Relaxed structures from a DFT study of Mo(CH2CHCHCH2)2(CH2CHCCH2) adsorbed on Mo(110)

They can include metastable forms and reference structures, such as a clean host or a free molecule. Learned potentials proposed many of the starting structures, and made any amorphous part.

A slab (C12H17Mo101), relaxed in rev-vdW-DF2 with the first 50 atoms held:
130
Lattice="13.6343 0 0 -4.5448 12.8545 0 0 0 25" pbc="T T F"
Mo 0 0 6
Mo 2.727 0 6
Mo 5.454 0 6
Mo 8.181 0 6
Mo 10.907 0 6
Mo -0.909 2.571 6
Mo 1.818 2.571 6
Mo 4.545 2.571 6
Mo 7.272 2.571 6
Mo 9.998 2.571 6
Mo -1.818 5.142 6
Mo 0.909 5.142 6
Mo 3.636 5.142 6
Mo 6.363 5.142 6
Mo 9.089 5.142 6
Mo -2.727 7.713 6
Mo 0 7.713 6
Mo 2.727 7.713 6
Mo 5.454 7.713 6
Mo 8.181 7.713 6
Mo -3.636 10.284 6
Mo -0.909 10.284 6
Mo 1.818 10.284 6
Mo 4.545 10.284 6
Mo 7.272 10.284 6
Mo 0.909 1.286 8.226
Mo 3.636 1.286 8.226
Mo 6.363 1.286 8.226
Mo 9.089 1.286 8.226
Mo 11.816 1.286 8.226
Mo 0 3.856 8.226
Mo 2.727 3.856 8.226
Mo 5.454 3.856 8.226
Mo 8.181 3.856 8.226
Mo 10.907 3.856 8.226
Mo -0.909 6.427 8.226
Mo 1.818 6.427 8.226
Mo 4.545 6.427 8.226
Mo 7.272 6.427 8.226
Mo 9.999 6.427 8.226
Mo -1.818 8.998 8.226
Mo 0.909 8.998 8.226
Mo 3.636 8.998 8.226
Mo 6.363 8.998 8.226
Mo 9.089 8.998 8.226
Mo -2.727 11.569 8.226
Mo 0 11.569 8.226
Mo 2.727 11.569 8.226
Mo 5.454 11.569 8.226
Mo 8.181 11.569 8.226
Mo 5.46 0.022 10.44
Mo 8.195 0.001 10.428
Mo 1.824 2.577 10.445
Mo 4.542 2.589 10.439
Mo 6.354 5.127 10.444
Mo -0.023 7.708 10.446
Mo 8.178 7.698 10.432
Mo 10.883 7.705 10.444
Mo -0.898 2.566 10.456
Mo 7.28 2.577 10.461
Mo 10.006 2.563 10.455
Mo -1.812 5.13 10.452
Mo 0.92 5.144 10.455
Mo 9.082 5.121 10.459
Mo 3.635 5.153 10.459
Mo 2.714 7.728 10.469
Mo 5.456 7.715 10.459
Mo -3.613 10.282 10.461
Mo -0.896 10.275 10.478
Mo 1.803 10.293 10.45
Mo 4.535 10.294 10.458
Mo 7.28 10.283 10.47
Mo -4.538 12.841 10.467
Mo -1.807 12.847 10.473
Mo 6.368 12.844 10.463
Mo 0.872 1.268 12.617
Mo 3.635 1.287 12.635
Mo 6.401 1.314 12.551
Mo 9.083 1.302 12.582
Mo 11.769 1.31 12.592
Mo 0.019 3.814 12.615
Mo 10.919 3.838 12.612
Mo 2.727 3.859 12.583
Mo 5.462 3.882 12.575
Mo 8.196 3.879 12.596
Mo -0.834 6.368 12.566
Mo 1.844 6.444 12.615
Mo 4.534 6.44 12.591
Mo 7.282 6.429 12.619
Mo 10.088 6.36 12.586
Mo 3.726 8.996 12.633
Mo 6.355 9.013 12.59
Mo 2.723 11.578 12.649
Mo 5.468 11.575 12.627
Mo 8.184 11.624 12.643
Mo -1.863 8.922 12.688
Mo 9.047 8.948 12.667
Mo 0.925 8.984 12.687
Mo -2.732 11.513 12.677
Mo -0.003 11.635 12.718
C 7.626 8.078 14.364
C -3.692 12.496 14.43
C 10.114 7.872 14.46
C 3.684 10.711 14.526
H 3.426 1.452 14.629
H 9.964 6.736 14.586
H 7.503 6.96 14.619
C 1.193 10.505 14.553
C 4.017 0.441 14.661
H 0.876 0.743 14.705
H 3.761 9.603 14.734
Mo -0.897 10.262 14.698
H 6.769 8.613 14.841
C 8.921 8.617 14.809
C 2.377 11.319 14.804
H 8.953 12.129 14.812
C 1.171 9.062 14.853
C -2.181 8.314 14.981
H 4.556 11.204 14.995
H 4.969 0.707 15.149
C -2.559 11.746 15.107
H 0.186 8.62 15.218
H -1.573 7.447 15.286
H 2.306 12.227 15.409
H 8.959 9.434 15.536
C -1.236 12.28 15.464
H 1.927 8.702 15.564
H -2.351 8.93 15.901
H -2.969 11.102 15.908
H -0.97 12.257 16.535

A slab (C12H17Mo101), relaxed in rev-vdW-DF2 with the first 50 atoms held:
130
Lattice="13.6343 0 0 -4.5448 12.8545 0 0 0 25" pbc="T T F"
Mo 0 0 6
Mo 2.727 0 6
Mo 5.454 0 6
Mo 8.181 0 6
Mo 10.907 0 6
Mo -0.909 2.571 6
Mo 1.818 2.571 6
Mo 4.545 2.571 6
Mo 7.272 2.571 6
Mo 9.998 2.571 6
Mo -1.818 5.142 6
Mo 0.909 5.142 6
Mo 3.636 5.142 6
Mo 6.363 5.142 6
Mo 9.089 5.142 6
Mo -2.727 7.713 6
Mo 0 7.713 6
Mo 2.727 7.713 6
Mo 5.454 7.713 6
Mo 8.181 7.713 6
Mo -3.636 10.284 6
Mo -0.909 10.284 6
Mo 1.818 10.284 6
Mo 4.545 10.284 6
Mo 7.272 10.284 6
Mo 0.909 1.286 8.226
Mo 3.636 1.286 8.226
Mo 6.363 1.286 8.226
Mo 9.089 1.286 8.226
Mo 11.816 1.286 8.226
Mo 0 3.856 8.226
Mo 2.727 3.856 8.226
Mo 5.454 3.856 8.226
Mo 8.181 3.856 8.226
Mo 10.907 3.856 8.226
Mo -0.909 6.427 8.226
Mo 1.818 6.427 8.226
Mo 4.545 6.427 8.226
Mo 7.272 6.427 8.226
Mo 9.999 6.427 8.226
Mo -1.818 8.998 8.226
Mo 0.909 8.998 8.226
Mo 3.636 8.998 8.226
Mo 6.363 8.998 8.226
Mo 9.089 8.998 8.226
Mo -2.727 11.569 8.226
Mo 0 11.569 8.226
Mo 2.727 11.569 8.226
Mo 5.454 11.569 8.226
Mo 8.181 11.569 8.226
Mo 8.193 0.018 10.445
Mo 12.696 2.537 10.432
Mo 7.263 2.567 10.448
Mo 0.908 5.096 10.413
Mo 3.627 5.172 10.42
Mo 2.722 7.738 10.439
Mo 8.201 7.694 10.443
Mo 7.29 10.289 10.444
Mo 0.003 -0.001 10.465
Mo 2.733 0.005 10.455
Mo 10.908 0.004 10.467
Mo 1.801 2.559 10.454
Mo 4.518 2.594 10.48
Mo 9.991 2.572 10.47
Mo 6.351 5.147 10.466
Mo 9.085 5.147 10.46
Mo 11.815 5.136 10.469
Mo -2.708 7.714 10.461
Mo -0.001 7.69 10.461
Mo 5.452 7.722 10.467
Mo -3.622 10.285 10.451
Mo -0.88 10.274 10.474
Mo 1.828 10.268 10.453
Mo 4.536 10.307 10.454
Mo 0.916 12.851 10.484
Mo 1.792 6.376 12.549
Mo 6.463 9.003 12.538
Mo 9.094 1.248 12.61
Mo 0.903 1.298 12.579
Mo 3.644 1.287 12.649
Mo 6.305 1.304 12.625
Mo 11.805 1.263 12.583
Mo -0.07 3.86 12.566
Mo 5.473 3.857 12.587
Mo 8.167 3.854 12.582
Mo 10.87 3.851 12.599
Mo -0.929 6.43 12.648
Mo 9.999 6.417 12.607
Mo -1.81 9 12.585
Mo 9.113 8.988 12.588
Mo 5.466 11.541 12.615
Mo -2.728 11.561 12.598
Mo -0.076 11.625 12.618
Mo 8.213 11.567 12.59
Mo 2.768 3.842 12.73
Mo 7.265 6.403 12.676
Mo 4.586 6.457 12.682
Mo 3.716 9.017 12.711
Mo 2.742 11.588 12.691
Mo 0.976 9.017 12.765
C 0.43 5.231 14.367
C 5.343 9.554 14.411
C 7.172 0.184 14.508
C 1.211 10.922 14.526
H 0.05 4.186 14.645
C 1.902 5.402 14.582
C 5.775 6.427 14.643
Mo 2.495 7.582 14.553
H 6.408 9.221 14.639
H 6.252 0.835 14.696
H 0.272 11.571 14.658
H 6.755 6.954 14.818
H 5.294 10.593 14.822
C 2.462 2.883 14.876
C 2.771 4.292 14.935
C 2.44 11.63 14.861
H 8.051 0.635 15.002
H -0.218 5.921 14.954
C 0.986 9.515 14.969
H 1.436 2.539 15.054
H 5.843 5.447 15.137
C 4.387 8.653 15.142
C 4.603 7.192 15.169
H 3.214 2.215 15.317
H 3.771 4.549 15.29
H -0.016 9.352 15.387
H 3.142 11.163 15.558
H 1.722 9.225 15.772
H 4.173 6.707 16.074
H 4.045 9.089 16.096

A slab (C12H17Mo101), relaxed in rev-vdW-DF2 with the first 50 atoms held:
130
Lattice="13.6343 0 0 -4.5448 12.8545 0 0 0 25" pbc="T T F"
Mo 0 0 6
Mo 2.727 0 6
Mo 5.454 0 6
Mo 8.181 0 6
Mo 10.907 0 6
Mo -0.909 2.571 6
Mo 1.818 2.571 6
Mo 4.545 2.571 6
Mo 7.272 2.571 6
Mo 9.998 2.571 6
Mo -1.818 5.142 6
Mo 0.909 5.142 6
Mo 3.636 5.142 6
Mo 6.363 5.142 6
Mo 9.089 5.142 6
Mo -2.727 7.713 6
Mo 0 7.713 6
Mo 2.727 7.713 6
Mo 5.454 7.713 6
Mo 8.181 7.713 6
Mo -3.636 10.284 6
Mo -0.909 10.284 6
Mo 1.818 10.284 6
Mo 4.545 10.284 6
Mo 7.272 10.284 6
Mo 0.909 1.286 8.226
Mo 3.636 1.286 8.226
Mo 6.363 1.286 8.226
Mo 9.089 1.286 8.226
Mo 11.816 1.286 8.226
Mo 0 3.856 8.226
Mo 2.727 3.856 8.226
Mo 5.454 3.856 8.226
Mo 8.181 3.856 8.226
Mo 10.907 3.856 8.226
Mo -0.909 6.427 8.226
Mo 1.818 6.427 8.226
Mo 4.545 6.427 8.226
Mo 7.272 6.427 8.226
Mo 9.999 6.427 8.226
Mo -1.818 8.998 8.226
Mo 0.909 8.998 8.226
Mo 3.636 8.998 8.226
Mo 6.363 8.998 8.226
Mo 9.089 8.998 8.226
Mo -2.727 11.569 8.226
Mo 0 11.569 8.226
Mo 2.727 11.569 8.226
Mo 5.454 11.569 8.226
Mo 8.181 11.569 8.226
Mo 2.745 0.006 10.441
Mo -0.894 2.565 10.446
Mo 7.247 2.564 10.432
Mo 9.988 2.578 10.45
Mo 8.188 7.681 10.435
Mo -3.62 10.318 10.416
Mo 7.246 10.302 10.439
Mo 0.009 0.008 10.451
Mo 1.823 2.561 10.458
Mo 4.548 2.575 10.458
Mo 0.9 5.145 10.462
Mo 3.639 5.146 10.452
Mo 6.369 5.138 10.469
Mo 9.079 5.149 10.462
Mo 11.804 5.139 10.471
Mo -0.009 7.719 10.472
Mo 2.735 7.726 10.453
Mo 5.461 7.7 10.456
Mo 10.901 7.715 10.492
Mo -0.902 10.275 10.453
Mo 1.813 10.282 10.455
Mo 4.525 10.286 10.451
Mo 0.906 12.847 10.462
Mo 3.633 12.852 10.458
Mo 6.38 12.851 10.471
Mo 9.058 9.079 12.479
Mo 0.902 1.298 12.573
Mo 3.66 1.289 12.592
Mo 6.356 1.29 12.592
Mo 9.059 1.284 12.562
Mo 11.818 1.323 12.583
Mo 0.074 3.847 12.623
Mo 2.805 3.81 12.593
Mo 10.968 3.758 12.578
Mo 5.483 3.88 12.612
Mo 8.144 3.886 12.603
Mo 1.901 6.373 12.599
Mo 4.556 6.423 12.597
Mo 0.865 8.991 12.638
Mo 3.614 9.004 12.593
Mo 6.282 9.051 12.56
Mo -2.722 11.553 12.579
Mo -0.018 11.56 12.591
Mo 2.713 11.562 12.602
Mo -0.872 6.389 12.723
Mo -1.874 8.939 12.733
Mo 5.392 11.661 12.662
Mo 7.252 6.572 12.769
Mo 8.141 11.534 12.825
Mo 10.009 6.306 12.863
C 9.617 4.511 14.305
C 0.529 5.777 14.445
C 8.731 10.128 14.541
H 10.425 3.741 14.566
H 8.639 3.953 14.57
H 1.558 6.243 14.639
Mo 9.521 7.947 14.605
C -0.632 8.035 14.555
C 7.31 10.364 14.639
C 9.549 11.341 14.629
H 7.018 5.913 14.666
H 0.344 8.589 14.74
H 6.622 9.484 14.717
H -2.981 11.158 14.684
C 6.725 11.687 14.712
H 5.609 11.678 14.84
H 0.533 4.769 14.909
C -0.591 6.606 14.862
C -1.865 8.775 14.982
C 7.563 6.777 15.199
C 9.812 5.645 15.252
H 7.155 12.465 15.35
H -1.659 9.77 15.397
H 9.285 12.125 15.351
H -1.289 6.216 15.602
H 6.825 7.328 15.791
H -2.401 8.194 15.798
H 10.699 5.516 15.879
C 8.749 6.37 15.902
H 8.902 6.675 16.945

A slab (C12H17Mo101), relaxed in rev-vdW-DF2 with the first 50 atoms held:
130
Lattice="13.6343 0 0 -4.5448 12.8545 0 0 0 25" pbc="T T F"
Mo 0 0 6
Mo 2.727 0 6
Mo 5.454 0 6
Mo 8.181 0 6
Mo 10.907 0 6
Mo -0.909 2.571 6
Mo 1.818 2.571 6
Mo 4.545 2.571 6
Mo 7.272 2.571 6
Mo 9.998 2.571 6
Mo -1.818 5.142 6
Mo 0.909 5.142 6
Mo 3.636 5.142 6
Mo 6.363 5.142 6
Mo 9.089 5.142 6
Mo -2.727 7.713 6
Mo 0 7.713 6
Mo 2.727 7.713 6
Mo 5.454 7.713 6
Mo 8.181 7.713 6
Mo -3.636 10.284 6
Mo -0.909 10.284 6
Mo 1.818 10.284 6
Mo 4.545 10.284 6
Mo 7.272 10.284 6
Mo 0.909 1.286 8.226
Mo 3.636 1.286 8.226
Mo 6.363 1.286 8.226
Mo 9.089 1.286 8.226
Mo 11.816 1.286 8.226
Mo 0 3.856 8.226
Mo 2.727 3.856 8.226
Mo 5.454 3.856 8.226
Mo 8.181 3.856 8.226
Mo 10.907 3.856 8.226
Mo -0.909 6.427 8.226
Mo 1.818 6.427 8.226
Mo 4.545 6.427 8.226
Mo 7.272 6.427 8.226
Mo 9.999 6.427 8.226
Mo -1.818 8.998 8.226
Mo 0.909 8.998 8.226
Mo 3.636 8.998 8.226
Mo 6.363 8.998 8.226
Mo 9.089 8.998 8.226
Mo -2.727 11.569 8.226
Mo 0 11.569 8.226
Mo 2.727 11.569 8.226
Mo 5.454 11.569 8.226
Mo 8.181 11.569 8.226
Mo 2.749 0.007 10.438
Mo 5.454 0.02 10.431
Mo 8.171 0.005 10.447
Mo 7.282 2.59 10.445
Mo 9.092 5.125 10.448
Mo 5.449 7.707 10.439
Mo 8.158 7.681 10.441
Mo -3.639 10.289 10.444
Mo 10.922 0.001 10.465
Mo 1.807 2.575 10.453
Mo 4.552 2.59 10.459
Mo 10.003 2.563 10.467
Mo 12.709 2.57 10.46
Mo 0.897 5.14 10.452
Mo 3.628 5.147 10.453
Mo 6.351 5.136 10.466
Mo 11.802 5.133 10.456
Mo -2.728 7.72 10.475
Mo -0.002 7.721 10.452
Mo 2.728 7.719 10.46
Mo -0.919 10.291 10.46
Mo 1.815 10.292 10.453
Mo 4.557 10.274 10.454
Mo 7.281 10.256 10.482
Mo -4.532 12.849 10.461
Mo 0.861 1.339 12.554
Mo 3.544 1.347 12.583
Mo 6.345 1.287 12.62
Mo 9.085 1.271 12.589
Mo 5.439 3.848 12.592
Mo 8.188 3.839 12.584
Mo 10.909 3.84 12.607
Mo -0.025 3.88 12.61
Mo 2.719 3.873 12.614
Mo -0.857 6.425 12.61
Mo 1.879 6.374 12.585
Mo 4.555 6.431 12.599
Mo 7.228 6.429 12.551
Mo 10.006 6.432 12.648
Mo 0.924 8.938 12.634
Mo 3.59 8.972 12.586
Mo 2.713 11.552 12.585
Mo 5.334 11.579 12.589
Mo 11.772 1.234 12.665
Mo 9.137 8.895 12.657
Mo -1.734 9.06 12.676
Mo 6.372 9.055 12.692
Mo -2.679 11.629 12.7
Mo 0.046 11.621 12.667
Mo 8.199 11.569 12.731
C -0.669 8.042 14.364
C 1.431 12.486 14.373
C -1.07 12.665 14.469
H 6.094 0.751 14.619
H 3.606 0.949 14.587
H 10.197 6.614 14.568
H -0.724 6.932 14.634
Mo 10.039 10.13 14.581
C 5.645 10.338 14.586
H 0.375 8.344 14.684
C 7.072 10.156 14.745
H 5.283 11.404 14.698
C 9.72 7.662 14.796
C 8.113 11.174 14.834
C 0.136 11.941 14.816
C 7.807 12.597 14.803
H 2.286 11.957 14.858
C -2.433 12.224 14.93
H 11.345 0.057 15.125
H 7.374 9.148 15.079
H 1.49 0.234 15.206
H 13.128 0.402 15.203
C -1.659 8.831 15.174
H 4.971 9.689 15.157
H 8.807 7.411 15.355
H 0.114 11.116 15.533
C -2.949 8.387 15.649
H -2.344 11.588 15.843
H -1.152 9.509 15.872
H 10.437 8.524 16.711

A slab (C12H17Mo101), relaxed in rev-vdW-DF2 with the first 50 atoms held:
130
Lattice="13.6343 0 0 -4.5448 12.8545 0 0 0 25" pbc="T T F"
Mo 0 0 6
Mo 2.727 0 6
Mo 5.454 0 6
Mo 8.181 0 6
Mo 10.907 0 6
Mo -0.909 2.571 6
Mo 1.818 2.571 6
Mo 4.545 2.571 6
Mo 7.272 2.571 6
Mo 9.998 2.571 6
Mo -1.818 5.142 6
Mo 0.909 5.142 6
Mo 3.636 5.142 6
Mo 6.363 5.142 6
Mo 9.089 5.142 6
Mo -2.727 7.713 6
Mo 0 7.713 6
Mo 2.727 7.713 6
Mo 5.454 7.713 6
Mo 8.181 7.713 6
Mo -3.636 10.284 6
Mo -0.909 10.284 6
Mo 1.818 10.284 6
Mo 4.545 10.284 6
Mo 7.272 10.284 6
Mo 0.909 1.286 8.226
Mo 3.636 1.286 8.226
Mo 6.363 1.286 8.226
Mo 9.089 1.286 8.226
Mo 11.816 1.286 8.226
Mo 0 3.856 8.226
Mo 2.727 3.856 8.226
Mo 5.454 3.856 8.226
Mo 8.181 3.856 8.226
Mo 10.907 3.856 8.226
Mo -0.909 6.427 8.226
Mo 1.818 6.427 8.226
Mo 4.545 6.427 8.226
Mo 7.272 6.427 8.226
Mo 9.999 6.427 8.226
Mo -1.818 8.998 8.226
Mo 0.909 8.998 8.226
Mo 3.636 8.998 8.226
Mo 6.363 8.998 8.226
Mo 9.089 8.998 8.226
Mo -2.727 11.569 8.226
Mo 0 11.569 8.226
Mo 2.727 11.569 8.226
Mo 5.454 11.569 8.226
Mo 8.181 11.569 8.226
Mo 2.752 0.016 10.447
Mo 5.458 0.014 10.449
Mo -0.906 2.566 10.44
Mo 1.825 2.576 10.443
Mo 7.268 2.574 10.425
Mo 0.895 5.128 10.431
Mo 9.077 5.134 10.446
Mo 11.793 5.136 10.438
Mo 5.455 7.705 10.443
Mo 8.178 7.687 10.443
Mo 1.813 10.304 10.445
Mo 4.543 10.275 10.445
Mo 6.363 12.851 10.446
Mo 8.183 0.009 10.464
Mo 4.559 2.589 10.461
Mo 9.994 2.57 10.465
Mo 6.348 5.123 10.462
Mo 3.617 5.155 10.46
Mo -0.002 7.714 10.494
Mo 2.716 7.713 10.466
Mo 10.892 7.723 10.479
Mo -3.622 10.277 10.452
Mo -0.921 10.293 10.494
Mo 7.282 10.28 10.454
Mo -4.537 12.85 10.454
Mo 0.844 1.337 12.585
Mo 3.56 1.333 12.597
Mo 6.366 1.29 12.612
Mo 9.125 1.272 12.582
Mo 11.802 1.285 12.617
Mo 0.022 3.845 12.579
Mo 10.967 3.825 12.583
Mo 2.724 3.877 12.6
Mo 5.45 3.858 12.592
Mo 8.185 3.857 12.608
Mo -0.835 6.426 12.643
Mo 4.594 6.418 12.599
Mo 7.208 6.487 12.599
Mo 3.664 8.997 12.571
Mo 6.308 9.056 12.585
Mo 2.784 11.552 12.588
Mo 5.448 11.585 12.616
Mo 8.153 11.594 12.608
Mo 9.972 6.35 12.678
Mo 1.836 6.399 12.725
Mo 0.95 9.017 12.668
Mo 9.005 8.997 12.706
Mo 0.063 11.621 12.696
Mo -2.76 11.661 12.709
Mo -1.855 9.009 12.803
C -0.501 8.09 14.143
C 9.631 4.71 14.353
C 1.498 12.512 14.366
C 8.624 6.998 14.516
Mo -3.296 10.047 14.518
C -0.997 12.69 14.523
H 6.168 0.779 14.61
H 3.658 0.973 14.633
H 8.619 4.212 14.6
H 7.591 6.509 14.632
C 0.411 7.003 14.566
C 1.807 7.502 14.617
H 10.423 4.07 14.815
C 9.71 6.096 14.827
C 0.217 11.973 14.841
H 2.367 11.985 14.83
H 1.913 8.568 14.918
C 8.659 8.417 14.991
C -2.322 12.178 14.998
C -1.469 8.746 15.108
H 2.547 6.898 15.169
H 1.529 0.132 15.266
H 7.664 8.795 15.264
H 0.084 6.299 15.354
H 10.492 6.382 15.535
H 0.209 11.143 15.554
H -0.923 9.472 15.735
H -1.928 7.977 15.755
H 9.297 8.489 15.904
H -2.175 11.557 15.913
